Relaxed structures from a DFT study of Si on Al's site next to interstitial H in AlAs (F-43m)

They can include metastable forms and reference structures, such as a clean host or a free molecule. Learned potentials proposed many of the starting structures, and made any amorphous part.

A periodic cell (Al127As128HSi, charge +2), relaxed in HSE06:
257
Lattice="-11.3649 11.3649 11.3649 11.3649 -11.3649 11.3649 11.3649 11.3649 -11.3649" pbc="T T T"
Al 11.367 8.529 -8.529
As 7.109 7.107 -7.099
As 9.943 9.946 -7.108
Al 5.691 5.696 -5.672
Al 8.529 8.53 -5.682
As 7.107 4.266 -4.258
As 4.26 7.107 -4.26
As 9.954 7.097 -4.258
As 7.093 9.943 -4.273
As 12.783 9.944 -4.285
Al 14.251 5.641 -2.883
Al 11.359 8.55 -2.871
Al 8.497 11.378 -2.869
Al 5.691 2.852 -2.828
Al 2.845 5.697 -2.827
Al 8.523 5.686 -2.838
Al 5.676 8.53 -2.842
Al 5.679 14.211 -2.845
Al 2.838 17.043 -2.832
As 1.42 1.424 -1.413
As 7.109 1.425 -1.417
As 18.47 1.417 -1.419
As 15.631 4.241 -1.427
As 4.26 4.264 -1.416
As 9.954 4.266 -1.427
As 1.42 7.11 -1.413
As 7.094 7.099 -1.424
As 12.806 7.08 -1.444
As 4.26 9.948 -1.422
As 9.91 9.93 -1.45
As 1.422 12.785 -1.419
As 7.102 12.788 -1.422
As 4.263 15.626 -1.418
As 1.419 18.462 -1.414
Si 14.227 8.419 -0.105
Al 11.296 11.427 -0.118
Al -0.004 0.004 0.004
Al 5.687 0.004 0.005
Al 11.367 -0.005 0.005
Al 2.841 2.844 0.006
Al 8.529 2.842 0.006
Al 14.209 2.819 -0.004
Al 0.005 5.682 0.001
Al 5.676 5.682 0.006
Al 11.359 5.653 0.026
Al 17.057 5.669 -0.042
Al 2.843 8.528 0.004
Al 8.493 8.521 -0.003
Al 0.006 11.365 0.002
Al 5.676 11.369 -0.004
Al 2.841 14.205 0
Al -0.005 17.04 0.003
Al 2.84 19.887 0.004
As 12.625 9.687 1.162
As 1.42 -1.417 1.419
As 7.104 -1.42 1.421
As 12.785 -1.422 1.424
As 18.468 -1.42 1.421
As 4.26 1.42 1.421
As 9.943 1.416 1.422
As 15.627 1.414 1.422
As 12.783 4.239 1.421
As 1.421 4.264 1.423
As 7.094 4.252 1.419
As 18.452 4.275 1.421
As -1.416 7.102 1.423
As 4.26 7.102 1.424
As 9.911 7.075 1.407
As 15.585 7.13 1.375
As 1.422 9.947 1.423
As 7.095 9.944 1.42
As -1.417 12.788 1.419
As 4.262 12.785 1.42
As 1.422 15.625 1.419
As -1.415 18.473 1.418
Al 11.361 -2.837 2.845
Al 17.052 -2.836 2.845
Al 2.838 0.002 2.837
Al 8.52 -0.003 2.845
Al 14.203 -0.004 2.843
Al 19.885 0.004 2.838
Al -0.004 2.847 2.838
Al 5.676 2.834 2.846
Al 17.044 2.837 2.836
Al 2.841 5.68 2.846
Al 14.172 5.663 2.838
Al 0.006 8.526 2.841
Al 5.676 8.519 2.845
Al 2.843 11.366 2.842
Al 8.514 11.359 2.835
Al 0.005 14.209 2.841
Al 5.685 14.202 2.836
Al 2.845 17.044 2.835
Al -2.826 17.063 2.846
Al 11.354 2.824 2.853
Al 8.497 5.655 2.855
Al 11.296 8.406 2.904
Al -2.82 11.378 2.854
As 15.626 4.274 4.246
As 7.105 -4.26 4.258
As 12.785 -4.255 4.265
As 4.262 -1.419 4.255
As 9.938 -1.42 4.27
As 15.625 -1.421 4.261
As 1.419 1.425 4.257
As 7.1 1.418 4.266
As 12.784 1.416 4.266
As 18.465 1.425 4.259
As -1.427 4.268 4.258
As 4.262 4.256 4.269
As 9.942 4.257 4.267
As 1.422 7.104 4.261
As 7.102 7.102 4.264
As 12.8 7.089 4.288
As -1.417 9.943 4.264
As 4.262 9.944 4.261
As 9.959 9.95 4.252
As -4.253 12.793 4.269
As 1.42 12.785 4.261
As 7.108 12.782 4.258
As -1.416 15.629 4.262
As 4.264 15.622 4.256
As 1.422 18.467 4.253
Al 11.365 -5.674 5.681
Al 2.844 -2.845 5.66
Al 8.517 -2.843 5.687
Al 14.206 -2.835 5.685
Al -0.011 0.012 5.665
Al 5.679 -0.005 5.678
Al 11.361 -0.003 5.689
Al 17.04 0.005 5.675
Al -2.847 2.849 5.675
Al 2.836 2.836 5.686
Al 8.518 2.834 5.69
Al 14.201 2.844 5.677
Al -0.004 5.688 5.675
Al 5.679 5.679 5.688
Al 11.354 5.663 5.706
Al 17.04 5.685 5.681
Al -2.846 8.526 5.672
Al 2.841 8.524 5.682
Al 8.525 8.516 5.685
Al 14.192 8.522 5.729
Al 11.361 11.344 5.719
Al -5.632 11.385 5.738
Al 0.005 11.365 5.685
Al 5.685 11.36 5.678
Al -2.828 14.217 5.693
Al 2.848 14.2 5.676
Al 8.526 14.201 5.677
Al 0.007 17.048 5.674
As 12.775 -7.081 7.125
As 4.266 -4.268 7.082
As 9.944 -4.258 7.103
As 7.087 -1.42 7.116
As 12.786 -1.418 7.105
As -1.423 1.426 7.098
As 4.261 1.405 7.115
As 9.938 1.417 7.109
As 15.627 1.428 7.097
As -4.266 4.267 7.098
As 1.422 4.27 7.096
As 7.099 4.257 7.108
As 12.787 4.255 7.111
As -7.1 7.101 7.112
As -1.428 7.104 7.094
As 4.263 7.105 7.102
As 9.943 7.101 7.108
As -4.241 9.936 7.126
As 1.422 9.943 7.101
As 7.11 9.945 7.098
As -7.1 12.793 7.116
As -1.416 12.785 7.105
As 4.264 12.78 7.098
As 1.418 15.622 7.098
Al 11.365 -8.525 8.532
Al 8.536 -5.693 8.513
Al 5.692 -2.883 8.51
Al 11.37 -2.84 8.523
Al 2.807 -0.003 8.504
Al 8.522 -0.006 8.529
Al 14.206 0.005 8.521
Al 5.675 2.84 8.526
Al 11.361 2.834 8.529
Al -0.011 2.864 8.504
Al -2.847 5.688 8.518
Al 2.838 5.692 8.519
Al 8.518 5.677 8.529
Al -5.681 8.524 8.538
Al -0.005 8.527 8.516
Al 5.685 8.524 8.52
Al 11.357 8.514 8.543
Al -8.517 11.372 8.545
Al -2.826 11.37 8.539
Al 2.845 11.359 8.52
Al 8.524 11.36 8.527
Al 0.007 14.198 8.524
Al 5.695 14.189 8.512
As 9.944 -7.103 9.948
As 7.117 -4.265 9.941
As 9.949 -1.418 9.943
As 1.435 1.447 9.93
As 7.078 1.401 9.948
As -1.422 4.267 9.942
As 4.264 4.271 9.942
As 9.937 4.253 9.945
As -4.26 7.102 9.948
As 1.419 7.11 9.939
As 7.105 7.107 9.943
As -1.415 9.942 9.95
As 4.265 9.943 9.942
As 9.943 9.946 9.949
As 1.422 12.777 9.943
As 4.22 -1.466 9.972
As -7.1 9.945 9.952
Al 8.517 -8.519 11.363
Al 8.547 -2.848 11.358
Al 5.696 -0.022 11.399
Al -2.84 2.844 11.357
Al 8.519 2.831 11.367
Al 2.827 2.888 11.363
Al -5.68 5.679 11.365
Al -0.008 5.702 11.355
Al 5.683 5.697 11.365
Al -2.842 8.527 11.366
Al 2.84 8.528 11.363
Al 8.523 8.525 11.368
Al 5.683 11.359 11.364
As 9.938 -9.936 12.786
As 7.13 -1.419 12.787
As -1.406 1.41 12.79
As 4.304 1.483 12.769
As -4.255 4.257 12.786
As 1.42 4.29 12.787
As 7.124 4.286 12.777
As -7.1 7.101 12.784
As -1.422 7.108 12.787
As 4.265 7.111 12.786
H 2.333 -0.899 13.303
Al 8.522 -5.677 14.2
Al 5.696 -2.807 14.184
Al -0.004 2.877 14.185
Al 5.733 2.897 14.226
Al -2.841 5.686 14.202
Al 2.848 5.704 14.213
Al -5.682 8.522 14.2
Al 3.151 0.334 14.54
As 7.078 -4.258 15.607
As -1.422 4.264 15.627
As 4.265 4.275 15.634
As 4.304 -1.438 15.689
As 1.38 1.473 15.68
Al -5.67 5.671 17.03
Al 2.853 2.889 17.095
As 1.42 -1.419 18.496
As -1.422 1.421 18.471
As -4.258 4.257 18.463

A periodic cell (Al127As128HSi), relaxed in HSE06:
257
Lattice="-11.3649 11.3649 11.3649 11.3649 -11.3649 11.3649 11.3649 11.3649 -11.3649" pbc="T T T"
Al 11.366 8.523 -8.523
As 9.944 9.945 -7.104
As 7.103 12.786 -7.103
Al 5.685 5.681 -5.682
Al 11.365 5.684 -5.683
Al 8.524 8.525 -5.684
Al 5.682 11.366 -5.682
Al 11.362 11.366 -5.68
Al 5.679 17.045 -5.681
As 4.264 7.102 -4.261
As 9.945 7.106 -4.263
As 7.104 9.946 -4.262
As 4.261 12.786 -4.262
As 9.94 12.785 -4.258
As 7.1 15.625 -4.26
As 4.259 18.466 -4.26
Al 17.05 2.848 -2.846
Al 11.409 2.871 -2.84
Al 2.841 5.684 -2.84
Al 8.527 5.684 -2.845
Al 14.212 5.686 -2.845
Al 5.685 8.525 -2.842
Al 11.366 8.525 -2.842
Al 2.84 11.367 -2.84
Al 8.517 11.367 -2.835
Al 5.679 14.205 -2.837
Al 2.84 17.045 -2.837
As 1.42 1.421 -1.421
As 12.788 1.424 -1.414
As 18.466 1.422 -1.423
As 4.263 4.262 -1.423
As 9.944 4.255 -1.427
As 15.63 4.266 -1.421
As 1.421 7.106 -1.419
As 7.105 7.101 -1.423
As 12.786 7.102 -1.423
As 4.265 9.946 -1.424
As 9.945 9.946 -1.422
As 1.422 12.788 -1.419
As 7.093 12.783 -1.41
As 4.259 15.625 -1.416
As 1.417 18.459 -1.41
Al 0 0 0
Al 5.679 -0.001 0.003
Al 11.364 0 0.009
Al 2.842 2.841 -0.001
Al 8.52 2.835 -0.002
Al 14.212 2.848 0.004
Al 0 5.686 0.002
Al 5.684 5.681 -0.002
Al 11.365 5.681 -0.003
Al 2.847 8.529 -0.003
Al 8.524 8.525 -0.003
Al 0 11.366 -0.001
Al 5.665 11.368 0.017
Al 2.84 14.206 0.013
Al 8.519 14.205 0.003
Al 0.002 17.031 0.017
Al 2.84 19.885 0.003
As 1.42 -1.42 1.421
As 7.1 -1.422 1.423
As 12.787 -1.421 1.423
As 4.259 1.422 1.423
As 9.944 1.423 1.423
As 15.628 1.421 1.421
As 1.42 4.262 1.419
As 7.105 4.262 1.419
As 12.785 4.264 1.421
As -1.421 7.11 1.428
As 4.265 7.104 1.418
As 9.944 7.102 1.418
As 7.106 9.946 1.417
As 1.441 9.962 1.415
As -1.404 12.807 1.415
As 4.236 12.778 1.446
As 1.412 15.602 1.446
As 7.098 15.625 1.423
As 4.259 18.464 1.423
Al 11.363 -2.842 2.842
Al 17.048 -2.842 2.841
Al 2.839 0 2.843
Al 8.522 -0.001 2.842
Al 14.207 0.001 2.843
Al 19.887 0 2.84
Al 0 2.84 2.84
Al 5.684 2.841 2.84
Al 11.365 2.843 2.843
Al 17.049 2.843 2.842
Al -2.845 5.686 2.848
Al 2.847 5.68 2.835
Al 8.522 5.684 2.841
Al 14.207 5.685 2.842
Al 0.044 8.523 2.812
Al 5.685 8.529 2.835
Al 11.364 8.523 2.84
Al 8.522 11.367 2.842
Al 5.67 14.206 2.842
Al 2.84 17.035 2.842
Al 2.776 11.41 2.906
Al 0.045 14.142 2.906
As -1.436 9.93 4.209
As 4.268 9.962 4.241
As -1.404 15.633 4.241
As 12.785 -4.261 4.262
As 4.261 -1.42 4.262
As 9.94 -1.424 4.263
As 15.628 -1.421 4.263
As 1.419 1.421 4.264
As 7.103 1.421 4.262
As 12.784 1.419 4.262
As -1.421 4.26 4.26
As 4.263 4.262 4.262
As 9.944 4.264 4.263
As 15.624 4.26 4.262
As -4.264 7.102 4.27
As 1.423 7.097 4.259
As 7.101 7.106 4.261
As 12.785 7.104 4.262
As 9.944 9.945 4.261
As 7.101 12.788 4.26
As 4.236 15.602 4.27
As -4.26 18.467 4.261
As 1.422 18.467 4.26
As 1.266 12.632 4.416
Al 2.87 8.523 5.638
Al 2.776 14.142 5.638
Al -2.843 14.236 5.638
Al 11.364 -5.682 5.682
Al 2.84 -2.842 5.681
Al 8.517 -2.847 5.681
Al 14.207 -2.842 5.683
Al 5.682 0 5.682
Al 11.362 -0.002 5.682
Al -2.843 2.841 5.684
Al 2.842 2.84 5.682
Al 8.523 2.843 5.683
Al 14.204 2.84 5.683
Al -0.001 5.674 5.683
Al 5.68 5.686 5.682
Al 11.365 5.683 5.683
Al -2.837 8.529 5.693
Al 8.524 8.525 5.681
Al 5.683 11.366 5.682
Al 11.365 11.363 5.685
Al 5.665 17.031 5.68
Si -0.376 10.989 6.059
H -1.274 10.092 6.956
As 7.106 -7.099 7.102
As 12.785 -7.101 7.104
As 4.265 -4.258 7.102
As 9.945 -4.26 7.102
As 1.421 -1.42 7.103
As 7.104 -1.419 7.102
As 12.786 -1.42 7.103
As 4.263 1.421 7.104
As 9.944 1.422 7.103
As 1.422 4.26 7.104
As 7.101 4.265 7.104
As 12.785 4.262 7.103
As -1.418 7.093 7.1
As 4.254 7.11 7.103
As 9.945 7.105 7.102
As -4.273 9.948 7.1
As 1.473 9.929 7.119
As 7.105 9.946 7.102
As 12.785 9.941 7.107
As -1.436 12.839 7.119
As 4.268 12.807 7.086
As -4.256 15.62 7.103
As 1.441 15.633 7.086
Al 11.364 -8.522 8.525
Al 8.524 -5.679 8.523
Al 5.685 -2.84 8.523
Al 11.366 -2.84 8.523
Al 2.842 0 8.525
Al 8.524 0.002 8.523
Al -0.002 2.841 8.525
Al 5.683 2.842 8.525
Al 11.366 2.841 8.525
Al -2.842 5.679 8.524
Al 2.834 5.686 8.527
Al 8.524 5.686 8.523
Al -5.687 8.524 8.524
Al -0.011 8.529 8.519
Al 5.683 8.528 8.52
Al 11.366 8.518 8.53
Al -8.524 11.364 8.525
Al -2.837 11.355 8.519
Al 2.87 11.41 8.525
Al 8.524 11.367 8.523
Al -5.68 14.2 8.527
As 9.944 -7.1 9.946
As 7.105 -4.259 9.947
As 4.264 -1.42 9.946
As 9.946 -1.419 9.942
As 1.421 1.421 9.944
As 7.105 1.422 9.946
As -1.423 4.26 9.947
As 4.261 4.264 9.942
As 9.945 4.266 9.941
As -4.261 7.105 9.943
As 1.412 7.102 9.946
As 7.1 7.106 9.942
As -7.106 9.943 9.947
As 4.254 9.945 9.938
As 9.945 9.946 9.943
As -4.264 12.778 9.946
As -1.418 9.948 9.955
Al 8.522 -8.523 11.364
Al 5.684 -5.68 11.367
Al 2.841 -2.842 11.364
Al 8.527 -2.837 11.364
Al -0.001 0.001 11.365
Al 5.685 0.001 11.367
Al 2.841 2.843 11.363
Al 8.528 2.848 11.362
Al -5.683 5.683 11.365
Al -0.002 5.68 11.368
Al 5.681 5.685 11.363
Al -2.842 8.524 11.369
Al 2.834 8.521 11.363
Al 8.524 8.525 11.362
Al 5.68 11.366 11.362
As 9.944 -9.944 12.784
As 7.105 -7.101 12.786
As 4.264 -4.259 12.786
As 1.42 -1.42 12.784
As 7.109 -1.42 12.793
As -1.421 1.421 12.786
As 4.261 1.421 12.784
As 1.421 4.26 12.788
As 7.103 4.265 12.783
As -1.423 7.101 12.788
As 4.261 7.106 12.784
As 9.945 7.107 12.782
As 7.101 9.944 12.783
Al 5.685 -2.844 14.213
Al 2.839 0.001 14.205
Al 8.522 0.045 14.177
Al -0.001 2.84 14.208
Al 5.679 2.848 14.2
Al -2.846 5.68 14.207
Al 2.841 5.684 14.205
Al 8.528 5.686 14.2
Al -5.686 8.52 14.207
As 4.259 -1.42 15.625
As 1.42 1.42 15.629
As 7.097 1.424 15.624
As -1.421 4.262 15.627
As 4.261 4.264 15.627
As -4.272 7.094 15.63
Al 2.841 -2.842 17.049
Al 5.674 0 17.048
Al -2.843 2.841 17.046
Al 2.839 2.843 17.047
As -1.421 1.422 18.468
As 4.259 1.423 18.468

A periodic cell (Al127As128HSi, charge +2), relaxed in DD-r2SCAN (12.1% exact exchange):
257
Lattice="-11.335 11.335 11.335 11.335 -11.335 11.335 11.335 11.335 -11.335" pbc="T T T"
Al 11.337 8.505 -8.507
As 7.09 7.087 -7.081
As 9.916 9.919 -7.09
Al 5.675 5.68 -5.658
Al 8.505 8.507 -5.668
As 15.589 7.078 -4.271
As 7.075 9.916 -4.261
As 12.749 9.917 -4.274
As 7.088 4.254 -4.247
As 4.248 7.088 -4.249
As 9.927 7.077 -4.247
Al 14.213 5.625 -2.876
Al 11.328 8.527 -2.865
Al 8.475 11.348 -2.861
Al 5.675 2.843 -2.821
Al 2.837 5.68 -2.821
Al 8.5 5.67 -2.831
Al 5.661 8.506 -2.835
Al 5.663 14.173 -2.838
Al 2.83 16.997 -2.825
As 1.416 1.42 -1.411
As 7.09 1.42 -1.414
As 15.589 4.23 -1.423
As 4.248 4.252 -1.413
As 9.927 4.254 -1.424
As 1.416 7.09 -1.411
As 7.075 7.08 -1.421
As 12.772 7.061 -1.441
As 4.248 9.921 -1.419
As 9.885 9.904 -1.445
As 1.418 12.751 -1.416
As 7.083 12.754 -1.419
As 4.252 15.584 -1.415
As 1.415 18.413 -1.411
Si 14.191 8.396 -0.105
Al 11.266 11.398 -0.117
Al -0.004 0.003 0.003
Al 5.671 0.003 0.005
Al 11.337 -0.006 0.004
Al 2.833 2.836 0.005
Al 8.505 2.833 0.006
Al 14.172 2.811 -0.004
Al 19.83 2.837 -0.003
Al 11.328 5.636 0.026
Al 0.005 5.666 0
Al 5.661 5.666 0.005
Al 17.013 5.652 -0.042
Al 2.835 8.505 0.004
Al 8.47 8.498 -0.003
Al 0.006 11.334 0.001
Al 5.66 11.338 -0.005
Al 2.833 14.167 0
Al 2.832 19.834 0.003
As 12.592 9.661 1.16
As 1.416 -1.414 1.415
As 7.084 -1.417 1.417
As 12.751 -1.419 1.42
As 18.419 -1.417 1.417
As 4.249 1.415 1.416
As 9.916 1.411 1.418
As 15.586 1.409 1.417
As 7.075 4.24 1.415
As 12.749 4.227 1.416
As 1.417 4.252 1.419
As 18.403 4.263 1.416
As -1.413 7.083 1.418
As 4.248 7.083 1.42
As 9.886 7.056 1.403
As 15.543 7.111 1.372
As 1.418 9.92 1.419
As 7.077 9.917 1.416
As -1.414 12.753 1.415
As 4.25 12.751 1.416
As 1.417 15.583 1.415
As -1.412 18.424 1.414
Al 11.33 -2.83 2.837
Al 17.006 -2.829 2.837
Al 2.83 0.001 2.829
Al 8.497 -0.004 2.837
Al 14.165 -0.005 2.835
Al 19.832 0.003 2.83
Al -0.004 2.839 2.83
Al 5.66 2.825 2.838
Al 11.324 2.816 2.845
Al 16.998 2.829 2.828
Al 8.475 5.64 2.847
Al 14.135 5.647 2.831
Al 2.833 5.664 2.838
Al 0.006 8.502 2.833
Al 5.66 8.496 2.837
Al -2.813 11.347 2.846
Al 2.835 11.335 2.834
Al 8.492 11.328 2.827
Al 0.005 14.17 2.833
Al 5.669 14.164 2.828
Al -2.82 17.016 2.838
Al 2.837 16.999 2.827
Al 11.266 8.384 2.898
As 4.251 -1.417 4.243
As 15.584 -1.418 4.249
As 1.415 1.42 4.246
As 18.416 1.42 4.247
As -1.424 4.256 4.246
As 15.584 4.262 4.234
As 1.418 7.085 4.249
As 4.25 9.917 4.25
As 9.932 9.922 4.241
As 7.089 12.747 4.246
As 1.416 12.751 4.25
As -1.413 15.587 4.25
As 4.252 15.58 4.245
As 1.418 18.417 4.242
As 12.751 -4.245 4.253
As 9.911 -1.417 4.258
As 7.081 1.413 4.254
As 12.75 1.412 4.254
As 4.25 4.244 4.257
As 9.915 4.245 4.256
As 7.083 7.082 4.252
As 12.766 7.07 4.276
As -1.414 9.916 4.252
As -4.241 12.759 4.258
Al 2.836 -2.838 5.645
Al -0.011 0.011 5.649
Al 11.335 -5.66 5.665
Al 8.495 -2.837 5.671
Al 14.168 -2.829 5.67
Al 5.663 -0.006 5.663
Al 11.331 -0.004 5.673
Al 16.995 0.004 5.659
Al -2.84 2.841 5.66
Al 2.829 2.828 5.67
Al 8.495 2.826 5.674
Al 14.164 2.836 5.662
Al 11.324 5.647 5.69
Al -0.004 5.672 5.66
Al 5.663 5.663 5.672
Al 16.995 5.669 5.666
Al -2.839 8.502 5.657
Al 2.833 8.501 5.666
Al 8.501 8.492 5.67
Al 14.154 8.498 5.713
Al 0.005 11.334 5.669
Al 5.669 11.329 5.662
Al 11.331 11.314 5.702
Al -5.619 11.355 5.722
Al -2.821 14.178 5.677
Al 2.84 14.161 5.66
Al 8.503 14.163 5.662
Al 0.007 17.002 5.658
As 12.741 -7.064 7.104
As 9.918 -4.248 7.084
As 7.068 -1.418 7.097
As 12.752 -1.415 7.086
As -1.42 1.422 7.079
As 4.249 1.4 7.096
As 9.911 1.412 7.09
As 15.585 1.423 7.078
As 7.08 4.245 7.089
As 12.753 4.243 7.091
As -4.255 4.255 7.078
As 1.418 4.257 7.077
As -7.082 7.082 7.093
As -1.425 7.084 7.075
As 4.252 7.086 7.083
As 9.917 7.082 7.089
As -4.232 9.909 7.106
As 1.417 9.916 7.082
As 7.09 9.918 7.079
As 4.252 12.746 7.079
As -7.082 12.759 7.096
As -1.413 12.751 7.086
As 1.414 15.58 7.079
Al 11.335 -8.504 8.509
Al 8.513 -5.679 8.49
Al 5.678 -2.876 8.486
Al 11.34 -2.834 8.5
Al 2.8 -0.003 8.481
Al 8.499 -0.007 8.505
Al 14.168 0.004 8.498
Al 5.66 2.832 8.503
Al 11.331 2.826 8.506
Al -0.011 2.856 8.481
Al -2.84 5.672 8.495
Al 2.83 5.676 8.496
Al 8.495 5.662 8.506
Al -5.667 8.5 8.515
Al -0.005 8.503 8.493
Al 5.67 8.501 8.497
Al 11.327 8.491 8.519
Al -8.495 11.341 8.522
Al -2.82 11.339 8.515
Al 2.837 11.328 8.497
Al 8.502 11.33 8.504
Al 0.007 14.159 8.501
Al 5.68 14.151 8.489
As 9.918 -7.085 9.921
As 7.097 -4.255 9.914
As 4.208 -1.462 9.945
As 9.922 -1.416 9.917
As 1.431 1.441 9.904
As 7.059 1.397 9.921
As 9.91 4.241 9.918
As -1.418 4.255 9.916
As 4.253 4.259 9.916
As -4.249 7.082 9.921
As 1.415 7.09 9.912
As 7.086 7.088 9.916
As -7.082 9.918 9.925
As -1.412 9.915 9.923
As 4.253 9.916 9.915
As 9.917 9.919 9.922
As 1.418 12.743 9.916
As 7.086 12.747 9.919
Al 8.523 -2.841 11.328
Al -2.834 2.836 11.326
Al 8.496 2.823 11.336
Al 2.819 2.879 11.332
Al -5.665 5.664 11.335
Al -0.008 5.685 11.325
Al 5.668 5.681 11.334
Al 11.33 5.66 11.337
Al -2.835 8.503 11.336
Al 2.832 8.505 11.333
Al 8.5 8.502 11.337
Al 5.668 11.329 11.333
Al 5.681 -0.021 11.368
As 4.29 1.475 12.736
As 7.103 4.272 12.743
As -7.082 7.081 12.75
As 9.911 -9.911 12.752
As 7.11 -1.416 12.753
As -1.403 1.406 12.756
As -4.245 4.245 12.752
As 1.416 4.277 12.752
As -1.418 7.089 12.753
As 4.253 7.091 12.752
H 2.331 -0.901 13.267
Al 5.681 -2.8 14.148
Al -0.004 2.868 14.148
Al 8.499 -5.663 14.162
Al 5.716 2.888 14.189
Al -2.833 5.67 14.164
Al 2.84 5.688 14.175
Al -5.667 8.499 14.162
Al 3.134 0.322 14.491
As 7.059 -4.247 15.565
As 4.29 -1.433 15.644
As 1.378 1.465 15.633
As -1.418 4.252 15.585
As 4.253 4.263 15.593
As -4.249 7.085 15.581
Al 2.845 2.879 17.048
Al -5.655 5.655 16.985
As 1.416 -1.416 18.445
As -1.418 1.416 18.421
As -4.247 4.245 18.414
